Relaxed structures: Fm-3m Cs2TeBr6(111) on Fd-3m Ge(111)

1 cell of Cs2TeBr6(111) on 4 of Ge(111), with [1-10] along [10-1]; the film is strained by +4.0% and +4.0% in the plane and −2.2% along its normal. The learned potential PET-MAD placed the film on the substrate, for up to three pairs of terminations. DFT then relaxed up to 6 Å on each side of the interface, with the rest of the substrate held and the rest of the film rigid, and the same atoms of each slab alone.

The strained slab of Fm-3m Cs2TeBr6(111) alone (18 Br, 6 Cs and 3 Te atoms), relaxed in r2SCAN+rVV10:
27
Lattice="8.0016 0 0 -4.0008 6.9296 0 0 0 28.8" pbc="T T F"
Br 0.297 0.173 6.666
Br 4.221 0.209 6.677
Br 2.231 3.584 6.667
Cs -1.754 3.63 6.924
Te 2.245 1.321 8.168
Cs 2.251 5.934 9.744
Br 0.316 2.414 9.769
Br 4.152 2.443 9.772
Br -1.741 6.038 9.774
Br 0.316 4.792 12.848
Br 6.23 1.245 12.851
Cs 2.245 1.312 12.903
Br 4.196 4.829 12.851
Te 2.245 5.931 14.397
Br 0.172 0.141 15.947
Br 4.296 0.106 15.942
Cs -1.756 3.622 15.892
Br 2.264 3.691 15.945
Br 0.171 2.527 19.03
Br 4.337 2.505 19.024
Br -1.765 5.837 19.022
Cs 2.25 5.935 19.051
Te -1.753 3.625 20.629
Cs 2.257 1.31 21.874
Br 6.259 1.365 22.134
Br 4.281 4.748 22.126
Br 0.194 4.77 22.127
